Relaxed point defects in Pb5ZrTi4O15 (Cmm2)

Each is one defect in a periodic cell, named by the atoms that it adds and removes. Nearby atoms may have rearranged, and its site needn't be the most stable one. Unless it was free, the lattice is the bulk crystal's, which may come from another functional.

One interstitial Zr atom (O60Pb20Ti16Zr5, charge +5, atomic moments summing to 0.9 μB), loosely relaxed in r2SCAN:
101
Lattice="-5.5264 0 -8.7613 5.5264 0 -8.7613 -2.7632 -13.8224 0" pbc="T T T"
O -1.393 -9.676 -16.008
O -1.445 -6.91 -15.942
O -1.4 -4.195 -15.926
Ti -2.801 -11.047 -15.536
Ti -0.021 -2.848 -15.494
O -2.865 -10.928 -13.766
O -2.826 -5.547 -13.761
O 0.017 -2.894 -13.726
Pb 0.143 -10.875 -13.296
Pb -2.748 -13.818 -13.163
Pb -2.867 -8.306 -13.201
Pb 0.021 -5.513 -13.224
Pb -2.77 -2.821 -13.186
O -1.456 -12.389 -11.611
O -4.118 -12.319 -11.565
O -1.378 -6.933 -11.575
O -4.166 -4.192 -11.599
O -1.396 -4.174 -11.626
O 1.348 -4.207 -11.578
O 1.345 -1.474 -11.567
O -1.317 -1.437 -11.567
O -1.366 -9.626 -11.55
O 1.378 -9.624 -11.493
O -4.131 -6.936 -11.528
O -4.119 -9.602 -11.435
O 1.38 -6.907 -11.436
Zr 0 -13.811 -11.203
Ti -2.752 -5.472 -11.229
Ti -0.015 -2.812 -11.199
Zr -2.769 -0.005 -11.213
Ti -2.718 -11.078 -11.147
Ti -5.475 -8.264 -11.08
Ti -0.075 -8.258 -11.088
Ti 2.741 -5.399 -11.094
Pb -2.775 -8.234 -9.52
O -2.725 -5.53 -9.456
O -5.527 -2.838 -9.396
O -0.014 -2.833 -9.414
O -2.652 -11.077 -9.348
O 2.728 -11.115 -9.31
O -5.555 -8.175 -9.313
O -0.068 -8.234 -9.334
O 2.724 -5.439 -9.335
O 0.008 -13.806 -9.21
O -2.808 -0.007 -9.213
Pb -5.667 -11.18 -8.896
Pb -5.538 -5.408 -8.862
Pb -0.002 -0.266 -8.871
Pb 0.058 -11.081 -8.826
Pb 2.599 -8.233 -8.8
Pb -0.011 -5.432 -8.828
Pb -2.8 -2.805 -8.811
Pb 2.77 -2.807 -8.764
Pb 5.493 -0.1 -8.763
O -4.095 -9.58 -7.69
O -1.415 -9.56 -7.299
O -4.074 -6.925 -7.337
O -4.164 -12.37 -7.227
O -1.413 -12.371 -7.16
Ti -2.785 -11.163 -7.18
O 1.366 -9.633 -7.24
Ti -5.715 -8.271 -7.158
O 1.333 -6.887 -7.208
O -4.172 -4.203 -7.213
O -1.38 -4.222 -7.178
O 1.366 -4.167 -7.173
O -4.212 -1.505 -7.177
O -1.347 -1.492 -7.214
O 1.303 -1.462 -7.185
O -6.979 -12.385 -7.145
O 1.397 -12.369 -7.148
O 4.189 -1.482 -7.148
O -1.513 -7.02 -6.989
Ti 0.058 -8.273 -6.81
Ti -2.782 -5.46 -6.8
Ti 2.725 -5.493 -6.77
Zr -2.8 -0.05 -6.792
Zr 2.762 -0.03 -6.767
Ti -0.013 -2.83 -6.744
Zr -2.976 -8.461 -6.471
O -2.968 -10.448 -5.437
O -5.012 -8.416 -5.441
O 0.032 -8.347 -5.024
O -2.87 -5.615 -5.024
O -0.028 -2.817 -4.976
O -0.012 -13.8 -4.79
O -2.748 -0.07 -4.817
Pb 0.059 -11.002 -4.419
Pb -0.005 -5.516 -4.422
Pb -2.782 -2.78 -4.407
Pb -0.019 -0.113 -4.413
Pb -2.726 -8.228 -3.715
O -4.115 -12.31 -2.886
O -1.448 -12.332 -2.816
O -1.413 -4.159 -2.801
O 1.331 -1.464 -2.825
O -1.307 -1.432 -2.813
O -1.379 -9.63 -2.66
O -1.352 -6.856 -2.684
Ti -0.001 -2.812 -2.41
Ti -2.779 -11.104 -2.304

One interstitial Zr atom (O60Pb20Ti16Zr5, charge +3, atomic moments summing to 0.9 μB), relaxed in r2SCAN:
101
Lattice="-5.5264 0 -8.7613 5.5264 0 -8.7613 -2.7632 -13.8224 0" pbc="T T T"
O -1.4 -9.69 -16.03
O -1.435 -6.905 -15.953
O -1.403 -4.191 -15.937
Ti -2.807 -11.033 -15.536
Ti -0.018 -2.858 -15.503
O -2.868 -10.929 -13.757
O -2.827 -5.549 -13.748
O 0.02 -2.899 -13.73
Pb 0.152 -10.862 -13.296
Pb -2.747 -13.816 -13.169
Pb -2.856 -8.297 -13.235
Pb 0.044 -5.525 -13.204
Pb -2.771 -2.831 -13.193
O -1.459 -12.397 -11.62
O -4.124 -12.322 -11.58
O -1.363 -6.931 -11.571
O -4.166 -4.196 -11.6
O -1.394 -4.167 -11.632
O 1.349 -4.192 -11.556
O 1.339 -1.463 -11.57
O -1.321 -1.434 -11.584
O -1.359 -9.616 -11.54
O 1.384 -9.614 -11.474
O -4.108 -6.947 -11.525
O -4.107 -9.598 -11.438
O 1.384 -6.889 -11.409
Zr 0.003 -13.805 -11.217
Ti -2.712 -11.068 -11.172
Ti -2.74 -5.486 -11.236
Ti -0.013 -2.807 -11.196
Zr -2.779 -0.004 -11.228
Ti -5.503 -8.258 -11.091
Ti -0.036 -8.255 -11.079
Ti 2.739 -5.415 -11.075
Pb -2.793 -8.251 -9.548
O -2.709 -5.538 -9.467
O -2.657 -11.068 -9.383
O -5.528 -2.831 -9.407
O -0.023 -2.83 -9.414
O 2.722 -11.114 -9.321
O -5.544 -8.184 -9.325
O -0.074 -8.229 -9.323
O 2.719 -5.431 -9.315
O 0.009 -13.807 -9.226
O -2.821 -0.026 -9.237
Pb -5.672 -11.173 -8.902
Pb -0.009 -0.241 -8.851
Pb 0.05 -11.067 -8.811
Pb 2.59 -8.242 -8.78
Pb -0.011 -5.458 -8.792
Pb -5.538 -5.425 -8.845
Pb -2.803 -2.82 -8.793
Pb 5.497 -0.087 -8.757
Pb 2.766 -2.813 -8.749
O -4.123 -9.609 -7.688
O -4.169 -12.4 -7.284
O -1.409 -9.588 -7.298
O -4.077 -6.93 -7.342
O -6.99 -12.394 -7.164
O -1.423 -12.393 -7.188
O 1.399 -12.38 -7.158
Ti -2.799 -11.159 -7.175
O 1.377 -9.654 -7.239
Ti -5.703 -8.285 -7.154
O 1.345 -6.885 -7.194
O -4.176 -4.192 -7.231
O -1.387 -4.21 -7.184
O 1.368 -4.162 -7.168
O -4.217 -1.498 -7.181
O -1.35 -1.485 -7.213
O 1.297 -1.463 -7.19
O 4.185 -1.483 -7.153
O -1.489 -6.992 -6.922
Ti 0.029 -8.285 -6.76
Ti -2.787 -5.488 -6.761
Ti 2.719 -5.523 -6.766
Zr -2.805 -0.043 -6.8
Zr 2.756 -0.027 -6.781
Ti -0.023 -2.847 -6.746
Zr -2.967 -8.471 -6.47
O -2.993 -10.523 -5.447
O -5.05 -8.433 -5.443
O 0.134 -8.363 -4.957
O -2.885 -5.481 -4.983
O -0.031 -2.836 -4.972
O -0.016 -13.811 -4.804
O -2.745 -0.044 -4.827
Pb 0.044 -10.986 -4.41
Pb -0.009 -5.52 -4.398
Pb -2.785 -2.807 -4.417
Pb -0.021 -0.091 -4.415
Pb -2.69 -8.179 -3.785
O -4.112 -12.305 -2.889
O -1.463 -12.338 -2.83
O -1.422 -4.143 -2.788
O 1.331 -1.467 -2.849
O -1.302 -1.419 -2.821
O -1.363 -9.637 -2.646
O -1.336 -6.828 -2.637
Ti -0.006 -2.81 -2.418
Ti -2.783 -11.065 -2.313

One interstitial Ti atom (O60Pb20Ti17Zr4, charge +4), loosely relaxed in r2SCAN:
101
Lattice="-5.5264 0 -8.7613 5.5264 0 -8.7613 -2.7632 -13.8224 0" pbc="T T T"
O -1.359 -9.646 -16.01
O -1.395 -4.206 -15.957
O -1.396 -6.918 -15.923
Ti -2.758 -10.989 -15.633
Ti 0.021 -2.863 -15.547
O -2.825 -10.908 -13.832
O -0.008 -8.317 -13.791
O -2.771 -5.535 -13.761
O 0.021 -2.861 -13.77
Pb 0.01 -10.964 -13.154
Pb -2.636 -8.183 -13.171
Pb 0.011 -5.55 -13.168
Pb -2.742 -2.904 -13.182
Pb 0.024 -0.016 -13.143
O -1.461 -12.38 -11.61
O 1.417 -9.62 -11.601
O -4.144 -6.901 -11.571
O -1.366 -6.918 -11.55
O 1.395 -6.917 -11.585
O -4.136 -4.183 -11.597
O -1.408 -4.168 -11.603
O 1.374 -4.178 -11.556
O -1.373 -1.424 -11.641
O 1.28 -1.423 -11.585
O -4.099 -12.317 -11.549
O -1.324 -9.68 -11.53
O -4.066 -9.611 -11.54
Zr -5.56 -13.818 -11.264
Zr -0.005 -13.792 -11.176
Ti 0.025 -8.258 -11.157
Ti -2.771 -5.555 -11.175
Ti 2.767 -5.562 -11.172
Ti -0.023 -2.821 -11.179
Ti -2.699 -11.025 -11.056
Ti -5.55 -8.231 -11.122
O 2.818 -11.003 -9.404
O 0.039 -8.275 -9.387
O -5.535 -8.236 -9.363
O -2.772 -5.549 -9.406
O 2.771 -5.543 -9.401
O -5.512 -2.885 -9.353
O -0.045 -2.793 -9.403
O -5.61 -13.81 -9.293
O -2.676 -11.045 -9.266
O -0.096 -13.777 -9.189
Pb -5.635 -10.966 -8.868
Pb 0.104 -10.905 -8.861
Pb -0.079 -0.171 -8.875
Pb 2.784 -8.221 -8.807
Pb -2.756 -8.14 -8.846
Pb -5.521 -5.554 -8.774
Pb 0.003 -5.563 -8.816
Pb 2.789 -2.971 -8.825
Pb -2.794 -2.887 -8.801
Pb -5.42 -0.043 -8.823
O -4.092 -12.361 -7.305
O 1.447 -12.364 -7.255
O -4.169 -9.61 -7.274
O -1.364 -9.638 -7.3
O 1.382 -9.64 -7.263
O 1.307 -1.475 -7.26
O -6.955 -12.362 -7.233
O -4.136 -6.913 -7.184
O -1.377 -6.916 -7.2
O 1.38 -6.907 -7.212
O -4.118 -4.195 -7.187
O -1.39 -4.199 -7.244
O 1.386 -4.193 -7.229
O -4.201 -1.452 -7.215
O -1.333 -1.45 -7.234
O 4.217 -1.513 -7.204
Ti -2.857 -10.901 -7.139
Zr 2.837 -0.083 -7.05
Zr -5.529 -13.808 -6.852
O -1.429 -12.371 -6.9
Ti 0.007 -8.267 -6.861
Ti -0.006 -2.868 -6.899
Ti -5.548 -8.251 -6.803
Ti -2.761 -5.56 -6.773
Ti 2.759 -5.561 -6.774
O -2.778 -10.968 -5.18
O 0.071 -8.355 -5.065
O -0.065 -2.799 -5.079
O -0.148 -13.677 -4.953
Ti -1.514 -12.316 -5.007
O -2.759 -5.533 -4.999
O -2.688 -0.063 -4.847
Pb -0.321 -0.631 -4.514
Pb 0.484 -10.623 -4.43
Pb -2.731 -8.273 -4.423
Pb -0.002 -5.565 -4.407
Pb -2.906 -2.942 -4.422
O -1.486 -12.332 -3.086
O -1.323 -9.634 -2.793
O -1.374 -6.918 -2.824
O -1.383 -4.21 -2.804
O -1.373 -1.51 -2.801
O 1.268 -1.465 -2.844
O -4.136 -12.314 -2.743
Ti -2.786 -10.952 -2.407
Ti 0.011 -2.91 -2.348

One interstitial Ti atom (O60Pb20Ti17Zr4, charge +3, atomic moments summing to 0.9 μB), loosely relaxed in r2SCAN:
101
Lattice="-5.5264 0 -8.7613 5.5264 0 -8.7613 -2.7632 -13.8224 0" pbc="T T T"
O -1.351 -9.646 -16.029
O -1.391 -4.206 -15.961
O -1.396 -6.922 -15.932
Ti -2.727 -10.997 -15.644
Ti 0.018 -2.859 -15.551
O -2.69 -10.971 -13.851
O -0.025 -8.317 -13.797
O -2.777 -5.541 -13.778
O 0.042 -2.866 -13.776
Pb -0.007 -10.982 -13.154
Pb 0.012 -5.548 -13.159
Pb -2.763 -2.895 -13.176
Pb -2.713 -13.803 -13.14
Pb -2.633 -8.188 -13.142
O -1.459 -12.375 -11.58
O 1.426 -9.605 -11.592
O -4.144 -6.896 -11.575
O -1.37 -6.92 -11.555
O 1.389 -6.905 -11.584
O -4.135 -4.182 -11.589
O -1.405 -4.173 -11.601
O 1.376 -4.168 -11.557
O -1.382 -1.434 -11.637
O 1.273 -1.414 -11.577
O -4.096 -12.317 -11.537
O -1.312 -9.678 -11.525
O -4.039 -9.588 -11.451
Zr -5.562 -13.816 -11.28
Zr 0.008 -13.793 -11.166
Ti 0.031 -8.266 -11.157
Ti -2.783 -5.551 -11.175
Ti 2.78 -5.569 -11.173
Ti -0.032 -2.805 -11.18
Ti -5.54 -8.248 -11.123
Ti -2.716 -11.02 -11.038
O 2.801 -10.983 -9.392
O 0.048 -8.28 -9.387
O -5.551 -8.221 -9.364
O 2.788 -5.55 -9.404
O -2.784 -5.546 -9.407
O -0.056 -2.777 -9.401
O -5.501 -2.886 -9.347
O -2.842 -0.008 -9.304
O -0.106 -13.762 -9.178
O -2.677 -11.051 -9.249
Pb -5.604 -10.979 -8.879
Pb -2.769 -8.162 -8.854
Pb -0.066 -0.158 -8.857
Pb 0.097 -10.921 -8.831
Pb 2.787 -8.234 -8.808
Pb -5.519 -5.559 -8.784
Pb 0.005 -5.576 -8.845
Pb -2.798 -2.875 -8.809
Pb 2.804 -2.944 -8.832
Pb -5.433 -0.045 -8.829
O -6.953 -12.372 -7.287
O -4.11 -12.357 -7.298
O -4.174 -9.607 -7.297
O -1.371 -9.626 -7.296
O -1.392 -4.206 -7.279
O 1.399 -4.21 -7.28
O 1.311 -1.482 -7.253
O 1.45 -12.37 -7.24
O 1.376 -9.649 -7.208
O -4.139 -6.91 -7.188
O -1.382 -6.905 -7.234
O 1.38 -6.907 -7.231
O -4.115 -4.186 -7.195
O 4.213 -1.509 -7.212
O -4.206 -1.449 -7.224
O -1.33 -1.448 -7.188
Ti -2.847 -10.908 -7.104
Zr 2.827 -0.074 -7.02
Zr -5.541 -13.808 -6.854
O -1.441 -12.371 -6.899
Ti -0.002 -8.248 -6.863
Ti 0.006 -2.905 -6.925
Ti -5.543 -8.257 -6.809
Ti -2.764 -5.558 -6.792
Ti 2.764 -5.568 -6.793
O -2.8 -10.929 -5.183
O 0.011 -8.276 -5.073
O 0.003 -2.923 -5.118
Ti -1.548 -12.315 -4.96
O -2.753 -5.514 -5.017
O -0.159 -13.686 -4.94
O -2.792 -0.009 -4.848
Pb -0.368 -0.7 -4.582
Pb 0.553 -10.584 -4.496
Pb -2.715 -8.283 -4.425
Pb -0.002 -5.564 -4.426
Pb -2.912 -2.944 -4.395
O -1.487 -12.328 -3.034
O 1.268 -1.478 -2.858
O -1.327 -9.626 -2.799
O -1.378 -6.919 -2.818
O -1.379 -4.212 -2.807
O -4.143 -12.302 -2.731
O -1.399 -1.526 -2.725
Ti -2.789 -10.951 -2.396
Ti 0.004 -2.89 -2.344

One interstitial Pb atom (O60Pb21Ti16Zr4, charge +4), loosely relaxed in r2SCAN:
101
Lattice="-5.5264 0 -8.7613 5.5264 0 -8.7613 -2.7632 -13.8224 0" pbc="T T T"
O -1.358 -9.616 -15.985
O -1.384 -4.188 -15.981
O -1.372 -6.901 -15.925
Ti -2.757 -10.959 -15.593
Ti 0.026 -2.852 -15.587
O -2.8 -10.94 -13.802
O 0.018 -8.304 -13.784
O -2.755 -5.507 -13.775
O 0.058 -2.866 -13.8
Pb 0.023 -10.924 -13.174
Pb -2.747 -2.875 -13.176
Pb -2.756 -13.808 -13.105
Pb -2.7 -8.225 -13.148
Pb -0.027 -5.566 -13.145
O -1.41 -12.357 -11.588
O 1.391 -9.608 -11.578
O -4.132 -6.907 -11.575
O -1.37 -6.904 -11.572
O 1.389 -6.892 -11.571
O -4.124 -4.185 -11.58
O -1.384 -4.156 -11.556
O -1.347 -1.45 -11.592
O -4.046 -12.37 -11.54
O -4.096 -9.63 -11.525
O -1.352 -9.65 -11.545
O 1.363 -4.165 -11.524
O 1.292 -1.424 -11.539
Zr 0.037 -13.774 -11.193
Ti 0.027 -8.254 -11.174
Ti -5.544 -8.236 -11.158
Ti 2.796 -5.567 -11.158
Ti -2.765 -5.547 -11.182
Zr -2.785 -0.027 -11.2
Ti -2.71 -11.008 -11.084
Ti -0.025 -2.793 -11.088
O -5.546 -8.233 -9.393
O 0.038 -8.244 -9.403
O -2.777 -5.554 -9.411
O 2.796 -5.565 -9.391
O -2.707 -11.018 -9.287
O 2.771 -10.938 -9.33
O -5.496 -2.862 -9.334
O -0.033 -2.779 -9.293
O 0.012 -13.785 -9.214
O -2.771 -0.018 -9.222
Pb -5.628 -10.9 -8.873
Pb -2.754 -8.124 -8.888
Pb 0.02 -5.657 -8.877
Pb 2.867 -2.92 -8.866
Pb 0.085 -10.909 -8.814
Pb 2.776 -8.222 -8.798
Pb -5.517 -5.577 -8.798
Pb -2.82 -2.897 -8.819
Pb 0.008 -0.008 -8.803
O -4.175 -9.579 -7.325
O -1.362 -9.588 -7.321
O -1.383 -4.207 -7.318
O 1.426 -4.218 -7.305
O -6.963 -12.326 -7.237
O -4.079 -12.339 -7.246
O 1.465 -12.348 -7.248
Ti -2.825 -10.838 -7.161
O 1.366 -9.626 -7.21
O -4.129 -6.9 -7.199
O -1.369 -6.898 -7.216
O 1.39 -6.901 -7.196
O -4.105 -4.181 -7.212
O -4.191 -1.456 -7.239
O 1.346 -1.466 -7.236
O 4.239 -1.482 -7.241
O -1.428 -12.359 -7.097
Ti 0.062 -2.951 -7.115
O -1.291 -1.427 -7.093
Zr 2.855 -0.049 -6.983
Zr -5.573 -13.769 -6.944
Ti -5.538 -8.236 -6.792
Ti 0.011 -8.246 -6.813
Ti -2.751 -5.559 -6.805
Ti 2.792 -5.565 -6.785
O -2.827 -10.755 -5.217
O 0.038 -3.026 -5.195
O 0.016 -8.319 -5.032
O -2.752 -5.484 -5.027
O -0.018 -13.709 -4.9
Pb -1.993 -12.651 -4.869
O -2.7 -0.091 -4.88
Pb -0.661 -1.079 -4.793
Pb 0.391 -10.746 -4.433
Pb -2.727 -8.276 -4.428
Pb -0.016 -5.534 -4.423
Pb -3.091 -3.025 -4.43
O 1.294 -1.484 -2.872
O -4.064 -12.303 -2.832
O -1.388 -12.263 -2.803
O -1.38 -9.594 -2.785
O -1.371 -6.901 -2.823
O -1.357 -4.213 -2.776
O -1.374 -1.549 -2.791
Ti -2.784 -10.908 -2.33
Ti 0.038 -2.904 -2.332
Pb 0.033 -0.001 -0.069

One interstitial Pb atom (O60Pb21Ti16Zr4, charge +2), loosely relaxed in r2SCAN:
101
Lattice="-5.5264 0 -8.7613 5.5264 0 -8.7613 -2.7632 -13.8224 0" pbc="T T T"
O -1.404 -9.638 -15.953
O -1.361 -6.915 -15.972
O -1.355 -4.192 -15.927
Ti -2.794 -11.034 -15.478
Ti 0.035 -2.823 -15.482
O 0.11 -8.215 -13.851
O -2.761 -5.563 -13.788
O -2.776 -11.021 -13.706
O 0.059 -2.814 -13.698
Pb 0.1 -10.985 -13.337
Pb -2.751 -8.157 -13.288
Pb 0.042 -5.629 -13.256
Pb -2.793 -2.873 -13.189
Pb 0.038 -0.081 -13.173
O -1.271 -9.556 -11.932
O -1.374 -12.363 -11.709
O -4.094 -9.587 -11.678
O -1.384 -4.232 -11.687
O 1.423 -4.227 -11.652
O 1.394 -9.633 -11.642
O -4.12 -6.898 -11.574
O -1.363 -6.913 -11.622
O 1.406 -6.913 -11.578
O -4.111 -4.194 -11.582
O -1.322 -1.506 -11.592
O -4.045 -12.345 -11.456
Ti -2.587 -10.867 -11.545
O 1.303 -1.459 -11.48
Ti -0.004 -2.964 -11.363
Ti -5.472 -8.258 -11.19
Ti 0.032 -8.261 -11.246
Ti -2.744 -5.568 -11.173
Ti 2.794 -5.565 -11.158
Zr -2.772 -0.05 -11.247
Zr 2.805 -0.002 -11.247
O -2.306 -10.583 -9.77
O 2.701 -10.969 -9.47
O -0.024 -8.372 -9.472
O -0.008 -3.022 -9.521
O -5.477 -8.326 -9.39
O -2.705 -5.511 -9.407
O 2.769 -5.537 -9.381
O -5.535 -2.859 -9.382
O -2.778 -0.051 -9.228
O 2.712 -0.058 -9.232
Pb 0.383 -0.871 -9.09
Pb -3.697 -12.165 -9.016
Pb -6.154 -10.663 -9.039
Pb 0.007 -10.945 -8.789
Pb -2.695 -8.314 -8.813
Pb 2.637 -8.178 -8.75
Pb -5.471 -5.57 -8.767
Pb -0.002 -5.545 -8.787
Pb -2.786 -2.866 -8.764
Pb 2.988 -2.942 -8.757
Pb -5.486 -0.033 -8.72
O -6.956 -12.38 -7.183
O -4.062 -9.68 -7.164
O -4.126 -6.9 -7.213
O -1.35 -6.92 -7.161
O 1.397 -6.943 -7.177
O -4.12 -4.187 -7.168
O -1.364 -4.215 -7.179
O 1.39 -4.229 -7.177
O 1.368 -1.552 -7.169
O -4.193 -1.475 -7.178
O -1.302 -1.526 -7.205
O 4.211 -1.465 -7.151
O 1.448 -12.394 -7.145
O -1.45 -12.291 -7.147
O 1.38 -9.652 -7.137
O -1.346 -9.625 -7.137
Zr -0.029 -13.797 -6.811
Ti -5.448 -8.282 -6.844
Ti -2.733 -5.577 -6.784
Ti 2.778 -5.563 -6.793
Zr -2.713 -0.024 -6.777
Ti -0.006 -8.28 -6.715
Ti 0.003 -2.907 -6.709
O -4.06 -12.359 -6.583
Ti -2.694 -10.952 -6.522
O -2.737 -5.592 -5.015
O -0.016 -8.267 -4.946
O 0.002 -2.872 -4.947
O -2.614 -10.86 -4.763
O -2.847 -0.201 -4.811
O 2.738 -0.002 -4.827
Pb -2.723 -8.195 -4.41
Pb 0.014 -5.553 -4.388
Pb -2.708 -2.863 -4.426
Pb 0.021 -0.076 -4.425
Pb 0.03 -10.988 -4.349
O -4.08 -12.382 -2.924
O -1.421 -12.386 -2.785
O -1.357 -6.924 -2.78
O -1.374 -4.213 -2.795
O -1.321 -1.493 -2.811
O 1.332 -1.494 -2.824
O -1.287 -9.674 -2.693
Ti -2.804 -11.006 -2.547
Ti 0.014 -2.858 -2.4

One interstitial Pb atom (O60Pb21Ti16Zr4, charge +3, atomic moments summing to 0.9 μB), relaxed in r2SCAN:
101
Lattice="-5.5264 0 -8.7613 5.5264 0 -8.7613 -2.7632 -13.8224 0" pbc="T T T"
O -1.364 -9.615 -15.983
O -1.378 -4.187 -15.978
O -1.371 -6.9 -15.934
Ti -2.756 -10.962 -15.606
Ti 0.023 -2.844 -15.598
O -2.808 -10.94 -13.808
O 0.034 -8.312 -13.802
O -2.769 -5.5 -13.792
O 0.069 -2.861 -13.805
Pb 0.023 -10.928 -13.172
Pb -2.702 -8.222 -13.155
Pb -0.027 -5.568 -13.152
Pb -2.751 -2.868 -13.168
Pb -2.754 -13.812 -13.116
O -4.048 -12.37 -11.554
O -1.407 -12.349 -11.574
O -1.36 -9.635 -11.56
O 1.388 -9.604 -11.568
O -4.125 -6.917 -11.577
O -1.369 -6.902 -11.59
O 1.383 -6.883 -11.572
O -4.126 -4.194 -11.57
O -1.378 -4.167 -11.566
O -1.336 -1.457 -11.577
O -4.11 -9.63 -11.546
O 1.375 -4.168 -11.545
O 1.306 -1.429 -11.549
Zr 0.043 -13.78 -11.195
Ti 0.03 -8.254 -11.173
Ti -5.551 -8.235 -11.169
Ti 2.804 -5.567 -11.165
Ti -2.768 -5.547 -11.182
Zr -2.784 -0.021 -11.194
Ti -2.712 -11.007 -11.103
Ti -0.021 -2.795 -11.103
O -5.559 -8.225 -9.407
O 0.035 -8.239 -9.405
O -2.773 -5.559 -9.413
O 2.809 -5.573 -9.401
O -2.723 -11.004 -9.317
O 2.75 -10.916 -9.281
O -5.488 -2.879 -9.292
O -0.015 -2.798 -9.317
O 0.014 -13.783 -9.218
O -2.753 -0.028 -9.218
Pb -5.612 -10.929 -8.878
Pb -2.757 -8.137 -8.9
Pb 0.02 -5.652 -8.891
Pb 2.86 -2.881 -8.866
Pb 0.053 -10.943 -8.804
Pb 2.772 -8.223 -8.797
Pb -5.515 -5.574 -8.798
Pb -2.792 -2.863 -8.809
Pb 0.012 0.001 -8.795
O -4.189 -9.571 -7.391
O 1.441 -4.227 -7.362
O -1.367 -9.578 -7.344
O -1.377 -4.221 -7.339
O 1.463 -12.358 -7.232
O -6.954 -12.329 -7.237
O -4.075 -12.342 -7.245
O 1.355 -9.634 -7.203
O -4.127 -6.897 -7.207
O -1.37 -6.899 -7.217
O 1.388 -6.905 -7.201
O -4.097 -4.172 -7.208
O 1.339 -1.465 -7.235
O 4.223 -1.476 -7.238
O -4.196 -1.446 -7.23
O -1.423 -12.333 -7.146
Ti -2.824 -10.835 -7.144
Ti 0.067 -2.961 -7.11
O -1.308 -1.463 -7.141
Zr -5.556 -13.778 -6.911
Zr 2.826 -0.032 -6.925
Ti -5.534 -8.243 -6.812
Ti 0.007 -8.249 -6.821
Ti -2.749 -5.555 -6.816
Ti 2.791 -5.559 -6.803
O -2.896 -10.648 -5.268
O 0.105 -3.125 -5.239
O 0.007 -8.339 -5.038
O -2.747 -5.466 -5.037
O 0.015 -13.763 -4.877
O -2.734 -0.046 -4.868
Pb -2.046 -12.585 -4.786
Pb -0.626 -1.14 -4.761
Pb 0.394 -10.758 -4.452
Pb -2.738 -8.276 -4.439
Pb -0.007 -5.527 -4.435
Pb -3.096 -3.02 -4.442
O -4.048 -12.29 -2.832
O -1.397 -9.594 -2.791
O -1.371 -6.9 -2.821
O -1.345 -4.213 -2.783
O 1.3 -1.505 -2.848
O -1.379 -12.254 -2.653
O -1.367 -1.554 -2.685
Ti -2.779 -10.901 -2.279
Ti 0.034 -2.906 -2.289
Pb -2.742 -13.82 -0.052

O in place of one Zr atom (O61Pb20Ti16Zr3, charge +2), loosely relaxed in r2SCAN:
100
Lattice="-5.5264 0 -8.7613 5.5264 0 -8.7613 -2.7632 -13.8224 0" pbc="T T T"
Pb -0.456 -0.036 -16.78
O -1.265 -9.688 -15.995
O -1.407 -6.962 -15.966
O -1.348 -4.257 -15.917
O -1.421 -1.643 -15.776
Ti -2.712 -10.868 -15.513
Ti -0.004 -2.941 -15.446
O 0.015 -8.283 -13.805
O -2.791 -5.559 -13.783
O -2.71 -10.905 -13.744
O 0.066 -2.903 -13.68
Pb 0.005 -10.916 -13.195
Pb 0.02 -5.585 -13.158
Pb -2.783 -2.87 -13.23
Pb -2.711 -13.802 -13.091
Pb -2.736 -8.276 -13.145
O -1.369 -1.403 -11.71
O -4.103 -12.386 -11.636
O -4.137 -9.648 -11.574
O -1.352 -9.648 -11.555
O 1.402 -9.65 -11.631
O -4.134 -6.924 -11.568
O -1.357 -6.918 -11.563
O 1.403 -6.922 -11.574
O -4.119 -4.185 -11.616
O -1.406 -4.184 -11.649
O 1.392 -4.197 -11.561
O -1.397 -12.383 -11.541
O 1.325 -1.409 -11.527
Ti -0.012 -2.84 -11.27
Zr 2.858 -0.012 -11.318
Ti 0.03 -8.276 -11.169
Ti -5.508 -8.241 -11.151
Ti -2.75 -5.552 -11.194
Ti -2.731 -11.018 -11.131
Ti 2.773 -5.548 -11.143
Zr -2.778 -0.002 -11.07
O 2.763 -11.009 -9.495
O -5.521 -2.802 -9.47
O -0.134 -2.8 -9.5
O -2.773 -11.015 -9.372
O -5.508 -8.298 -9.388
O 0.055 -8.3 -9.404
O 2.789 -5.587 -9.38
O -2.766 -5.522 -9.428
O 3.445 -0.024 -9.405
O -2.699 -0.028 -9.147
Pb 0.175 -10.983 -8.856
Pb -2.725 -8.267 -8.851
Pb -5.526 -10.963 -8.829
Pb 2.778 -8.227 -8.847
Pb -5.553 -5.51 -8.81
Pb 0.029 -5.533 -8.82
Pb -2.808 -2.908 -8.833
Pb -0.021 -0.326 -8.809
Pb 2.777 -2.708 -8.643
O -1.382 -12.51 -7.385
O -7.078 -12.434 -7.287
O -1.285 -9.726 -7.297
O 1.462 -9.574 -7.256
O -1.382 -4.256 -7.273
O 1.178 -1.587 -7.317
O -4.37 -1.373 -7.255
O -4.099 -12.348 -7.153
O 1.423 -12.133 -7.179
O -4.09 -9.586 -7.227
O -1.401 -6.978 -7.218
O -4.162 -6.876 -7.229
O 1.362 -6.918 -7.221
O 1.387 -4.233 -7.21
O -4.092 -4.143 -7.208
O -1.449 -1.546 -7.172
Zr -5.511 -13.812 -6.853
Ti -2.8 -10.912 -6.856
Ti 0.003 -8.295 -6.845
Ti -5.514 -8.223 -6.813
Ti -2.744 -5.581 -6.819
Ti 2.736 -5.585 -6.79
Ti -0.025 -2.905 -6.774
O -0.536 -13.327 -6.644
O -0.607 -13.1 -5.367
O -2.652 -10.933 -5.113
O 0.017 -8.394 -5.064
O -2.737 -5.55 -5.051
O 0 -2.949 -4.997
O -2.769 -0.014 -4.856
Pb 0.06 -10.881 -4.356
Pb -2.743 -8.256 -4.422
Pb 0.007 -5.545 -4.411
Pb -2.724 -2.927 -4.438
Pb -0.047 -0.041 -4.444
O -4.03 -12.366 -3.03
O -1.31 -1.505 -3.001
O -1.366 -12.382 -2.917
O -1.315 -9.662 -2.872
O 1.357 -1.413 -2.945
O -1.377 -6.94 -2.797
O -1.373 -4.218 -2.832
Ti -2.722 -11.015 -2.486
Ti 0.024 -2.828 -2.462
